Relaxed structures: Fm-3m NbN(100) on Pm-3m RbAu(110)

12 cells of NbN(100) on 5 of RbAu(110), with [02-1] along [1-1-2]; the film is strained by +2.7% and −3.1% in the plane and +0.4% along its normal. The learned potential PET-MAD placed the film on the substrate, for up to three pairs of terminations. DFT then relaxed up to 6 Å on each side of the interface, with the rest of the substrate held and the rest of the film rigid, and the same atoms of each slab alone.

The interface (40 Au, 72 N, 72 Nb and 40 Rb atoms), relaxed in r2SCAN+rVV10:
224
Lattice="-8.093 5.7226 0 -4.0465 -11.4453 0 0 0 48" pbc="T T F"
Rb -8.096 -8.575 6.944
Rb -4.05 -8.575 6.944
Rb -8.096 -2.853 6.944
Rb -4.05 -2.853 6.944
Rb -8.096 2.87 6.944
Au -10.124 -5.71 7.126
Au -6.077 -5.71 7.126
Au -2.031 -5.71 7.126
Au -6.077 0.012 7.126
Au -2.031 0.012 7.126
Au -6.072 -8.578 9.797
Au -10.118 -2.856 9.797
Au -6.072 -2.856 9.797
Au -2.025 -2.856 9.797
Au -6.072 2.867 9.797
Rb -4.05 -11.442 9.877
Rb -8.096 -5.719 9.877
Rb -4.05 -5.719 9.877
Rb -8.096 0.004 9.877
Rb -4.05 0.004 9.877
Rb -4.046 -8.584 12.681
Au -10.116 -5.723 12.681
Au -6.07 -5.723 12.681
Au -2.023 -5.723 12.681
Rb -8.093 -2.861 12.681
Rb -4.046 -2.861 12.681
Au -6.07 0 12.681
Au -2.023 0 12.681
Rb -8.093 2.861 12.681
Rb -4.046 2.861 12.681
Au -6.07 -8.584 15.543
Rb -8.093 -5.723 15.543
Rb -4.046 -5.723 15.543
Au -10.116 -2.861 15.543
Au -6.07 -2.861 15.543
Au -2.023 -2.861 15.543
Rb -8.093 0 15.543
Rb -4.046 0 15.543
Rb 0 0 15.543
Au -6.07 2.861 15.543
Rb -4.046 -8.584 18.404
Au -10.116 -5.723 18.404
Au -6.07 -5.723 18.404
Au -2.023 -5.723 18.404
Rb -8.093 -2.861 18.404
Rb -4.046 -2.861 18.404
Au -6.07 0 18.404
Au -2.023 0 18.404
Rb -8.093 2.861 18.404
Rb -4.046 2.861 18.404
Au -6.07 -8.584 21.265
Rb -8.093 -5.723 21.265
Rb -4.046 -5.723 21.265
Au -10.116 -2.861 21.265
Au -6.07 -2.861 21.265
Au -2.023 -2.861 21.265
Rb -8.093 0 21.265
Rb -4.046 0 21.265
Rb 0 0 21.265
Au -6.07 2.861 21.265
Au -6.069 -5.725 23.978
Au -6.087 -0.009 24.049
Au -10.12 -5.716 24.068
Rb -4.037 -2.884 24.115
Rb -8.088 -2.826 24.147
Au -10.102 0 24.063
Au -1.992 -0.003 24.083
Rb -4.07 2.874 24.099
Rb -4.058 -8.62 24.163
Rb -8.071 2.863 24.185
Rb -4.125 -5.956 26.742
Rb -7.984 -5.479 26.75
Rb -4.055 -0.04 26.767
Rb -8.115 0.133 26.845
Rb -8.01 5.609 26.873
Au -2.16 -2.928 27.16
Au -6.681 -8.485 27.271
Au -10.105 -2.856 27.316
Au -5.533 -2.959 27.39
Au -5.739 2.953 27.363
N -4.492 -6.45 29.666
N -7.531 -5.448 29.716
N -2.53 -0.717 29.688
N -5.43 0.265 29.741
N -5.492 -9.313 29.798
N -10.691 -4.635 29.784
N -3.512 -3.597 29.849
N -8.621 1.125 29.78
N -7.577 4.037 29.915
Nb -3.528 -8.419 30.011
Nb -6.47 -7.344 29.979
Nb -5.509 -4.503 30.043
Nb -1.505 -2.663 29.979
N -6.594 -2.604 30.046
N -9.562 -1.671 29.996
Nb -4.502 -1.671 30.031
Nb -6.625 2.089 30.014
N -4.495 3.112 30.044
Nb -9.494 -6.424 30.093
Nb -2.566 -5.526 30.099
Nb -8.727 -3.635 30.072
Nb -7.402 -0.651 30.137
Nb -0.564 0.177 30.129
Nb -3.412 1.249 30.081
Nb -4.511 -6.331 31.989
Nb -7.608 -5.59 32.017
Nb -2.466 -0.635 32.009
Nb -5.584 0.138 32.038
Nb -5.601 -9.401 32.07
N -3.671 -8.325 32.112
N -6.404 -7.402 32.099
N -5.704 -4.514 32.149
Nb -10.543 -4.421 32.056
Nb -3.605 -3.695 32.099
N -1.662 -2.624 32.125
N -4.374 -1.682 32.121
Nb -8.521 1.318 32.056
N -6.395 2.146 32.144
Nb -8.453 -8.226 32.222
N -9.726 -6.459 32.161
N -2.387 -5.502 32.159
N -8.423 -3.574 32.167
Nb -6.445 -2.492 32.224
Nb -9.685 -1.807 32.205
N -7.712 -0.718 32.188
N -0.355 0.215 32.179
N -3.651 1.193 32.164
Nb -7.661 3.9 32.15
N -4.675 -6.439 34.232
N -2.647 -0.71 34.245
N -5.381 -9.312 34.279
N -7.4 -5.496 34.275
N -10.744 -4.534 34.294
N -3.351 -3.586 34.298
N -5.38 0.231 34.281
N -8.73 1.189 34.293
N -7.412 4.045 34.336
Nb -3.458 -8.223 34.367
Nb -6.602 -7.516 34.362
Nb -9.485 -6.3 34.374
Nb -2.618 -5.617 34.38
Nb -5.425 -4.428 34.363
Nb -8.656 -3.747 34.38
N -6.696 -2.636 34.375
Nb -1.428 -2.495 34.369
Nb -4.578 -1.793 34.364
N -9.435 -1.676 34.366
Nb -7.461 -0.567 34.386
Nb -0.586 0.105 34.386
Nb -3.399 1.305 34.379
Nb -6.64 1.987 34.375
N -4.678 3.086 34.377
Nb -5.556 -9.304 36.518
N -3.531 -8.351 36.518
N -6.566 -7.397 36.518
N -9.601 -6.443 36.518
Nb -4.544 -6.442 36.518
Nb -7.579 -5.489 36.518
N -2.52 -5.49 36.518
Nb -10.614 -4.535 36.518
N -5.554 -4.536 36.518
N -8.589 -3.582 36.518
Nb -3.532 -3.581 36.518
Nb -6.567 -2.627 36.518
N -1.508 -2.628 36.518
Nb -9.602 -1.673 36.518
N -4.543 -1.674 36.518
N -7.578 -0.721 36.518
Nb -2.521 -0.72 36.518
Nb -5.556 0.234 36.518
N -0.496 0.233 36.518
Nb -8.59 1.188 36.518
N -3.531 1.187 36.518
N -6.566 2.141 36.518
Nb -4.544 3.095 36.518
Nb -7.579 4.049 36.518
N -5.546 -9.3 38.683
N -4.534 -6.439 38.683
N -7.569 -5.485 38.683
N -10.604 -4.531 38.683
N -3.522 -3.577 38.683
N -6.557 -2.624 38.683
N -9.592 -1.67 38.683
N -2.511 -0.716 38.683
N -5.546 0.238 38.683
N -8.581 1.191 38.683
N -4.534 3.099 38.683
N -7.569 4.053 38.683
Nb -3.525 -8.345 38.878
Nb -6.56 -7.392 38.878
Nb -9.595 -6.438 38.878
Nb -2.513 -5.484 38.878
Nb -5.548 -4.53 38.878
Nb -8.583 -3.577 38.878
Nb -1.502 -2.623 38.878
Nb -4.537 -1.669 38.878
Nb -7.571 -0.715 38.878
Nb -0.49 0.238 38.878
Nb -3.525 1.192 38.878
Nb -6.56 2.146 38.878
Nb -5.557 -9.301 40.8
Nb -4.545 -6.44 40.8
Nb -7.58 -5.486 40.8
Nb -10.615 -4.533 40.8
Nb -3.534 -3.579 40.8
Nb -6.569 -2.625 40.8
Nb -9.603 -1.671 40.8
Nb -2.522 -0.718 40.8
Nb -5.557 0.236 40.8
Nb -8.592 1.19 40.8
Nb -4.545 3.098 40.8
Nb -7.58 4.051 40.8
N -3.53 -8.348 41.076
N -6.565 -7.394 41.076
N -9.6 -6.441 41.076
N -2.519 -5.487 41.076
N -5.553 -4.533 41.076
N -8.588 -3.579 41.076
N -1.507 -2.626 41.076
N -4.542 -1.672 41.076
N -7.577 -0.718 41.076
N -0.495 0.236 41.076
N -3.53 1.19 41.076
N -6.565 2.143 41.076

The strained slab of Fm-3m NbN(100) alone (72 N and 72 Nb atoms), relaxed in r2SCAN+rVV10:
144
Lattice="-8.093 5.7226 0 -4.0465 -11.4453 0 0 0 25.6" pbc="T T F"
N -5.424 -9.249 7.132
N -8.408 -8.276 7.135
N -4.362 -6.369 7.134
N -7.447 -5.434 7.131
N -10.431 -4.461 7.134
N -3.401 -3.526 7.13
N -6.386 -2.554 7.135
N -9.47 -1.619 7.13
N -2.339 -0.646 7.136
N -5.425 0.289 7.13
N -8.409 1.262 7.135
N -7.448 4.104 7.131
Nb -4.34 -11.128 7.455
Nb -3.408 -8.302 7.456
Nb -6.364 -7.314 7.455
Nb -9.479 -6.395 7.455
Nb -2.319 -5.407 7.455
Nb -5.432 -4.487 7.456
Nb -8.388 -3.499 7.455
Nb -1.387 -2.58 7.456
Nb -4.342 -1.591 7.455
Nb -7.456 -0.671 7.456
Nb -3.412 1.234 7.456
Nb -6.364 2.225 7.455
Nb -5.334 -9.141 9.449
Nb -4.533 -6.492 9.432
Nb -7.357 -5.326 9.448
Nb -10.603 -4.584 9.433
Nb -3.311 -3.418 9.448
Nb -6.556 -2.676 9.433
Nb -9.381 -1.511 9.448
Nb -2.51 -0.769 9.433
Nb -5.334 0.397 9.448
Nb -8.58 1.139 9.433
Nb -4.533 3.046 9.433
Nb -7.357 4.212 9.448
N -3.266 -8.276 9.544
N -6.599 -7.356 9.524
N -9.336 -6.368 9.544
N -2.553 -5.448 9.524
N -5.29 -4.461 9.544
N -8.622 -3.541 9.524
N -1.243 -2.553 9.544
N -4.576 -1.633 9.524
N -7.313 -0.646 9.544
N -0.529 0.274 9.524
N -3.267 1.262 9.544
N -6.599 2.182 9.523
N -5.223 -9.219 11.656
Nb -6.458 -7.434 11.75
N -4.478 -6.386 11.654
Nb -2.411 -5.525 11.75
N -7.247 -5.404 11.656
N -10.548 -4.478 11.654
Nb -8.481 -3.618 11.75
N -3.2 -3.496 11.655
N -6.501 -2.57 11.654
N -9.27 -1.588 11.656
N -2.455 -0.662 11.654
N -5.223 0.319 11.655
N -8.525 1.245 11.654
N -4.479 3.153 11.654
N -7.246 4.134 11.656
Nb -3.224 -8.166 11.791
Nb -9.294 -6.258 11.791
Nb -5.247 -4.351 11.791
Nb -1.2 -2.443 11.791
Nb -4.434 -1.71 11.75
Nb -7.27 -0.535 11.791
Nb -0.387 0.197 11.75
Nb -3.224 1.373 11.79
Nb -6.457 2.104 11.75
Nb -5.561 -9.256 13.889
N -3.536 -8.303 13.889
N -6.571 -7.35 13.889
N -9.606 -6.396 13.889
Nb -4.549 -6.395 13.889
Nb -7.584 -5.441 13.889
N -2.525 -5.442 13.889
Nb -10.619 -4.487 13.889
N -5.559 -4.488 13.889
N -8.594 -3.535 13.889
Nb -3.537 -3.534 13.889
Nb -6.572 -2.58 13.889
N -1.513 -2.581 13.889
Nb -9.607 -1.626 13.889
N -4.548 -1.627 13.889
N -7.583 -0.673 13.889
Nb -2.526 -0.672 13.889
Nb -5.561 0.282 13.889
N -0.501 0.281 13.889
Nb -8.595 1.235 13.889
N -3.536 1.234 13.889
N -6.571 2.188 13.889
Nb -4.549 3.143 13.889
Nb -7.584 4.097 13.889
N -5.551 -9.253 16.054
N -4.539 -6.391 16.054
N -7.574 -5.437 16.054
N -10.609 -4.484 16.054
N -3.527 -3.53 16.054
N -6.562 -2.576 16.054
N -9.597 -1.622 16.054
N -2.516 -0.669 16.054
N -5.551 0.285 16.054
N -8.586 1.239 16.054
N -4.539 3.147 16.054
N -7.574 4.1 16.054
Nb -3.53 -8.298 16.249
Nb -6.565 -7.344 16.249
Nb -9.6 -6.39 16.249
Nb -2.518 -5.437 16.249
Nb -5.553 -4.483 16.249
Nb -8.588 -3.529 16.249
Nb -1.507 -2.575 16.249
Nb -4.542 -1.621 16.249
Nb -7.576 -0.668 16.249
Nb -0.495 0.286 16.249
Nb -3.53 1.24 16.249
Nb -6.565 2.194 16.249
Nb -5.562 -9.254 18.171
Nb -4.55 -6.393 18.171
Nb -7.585 -5.439 18.171
Nb -10.62 -4.485 18.171
Nb -3.539 -3.531 18.171
Nb -6.573 -2.578 18.171
Nb -9.608 -1.624 18.171
Nb -2.527 -0.67 18.171
Nb -5.562 0.284 18.171
Nb -8.597 1.238 18.171
Nb -4.55 3.145 18.171
Nb -7.585 4.099 18.171
N -3.535 -8.301 18.447
N -6.57 -7.347 18.447
N -9.605 -6.393 18.447
N -2.524 -5.439 18.447
N -5.559 -4.485 18.447
N -8.593 -3.532 18.447
N -1.512 -2.578 18.447
N -4.547 -1.624 18.447
N -7.582 -0.67 18.447
N -0.5 0.283 18.447
N -3.535 1.237 18.447
N -6.57 2.191 18.447
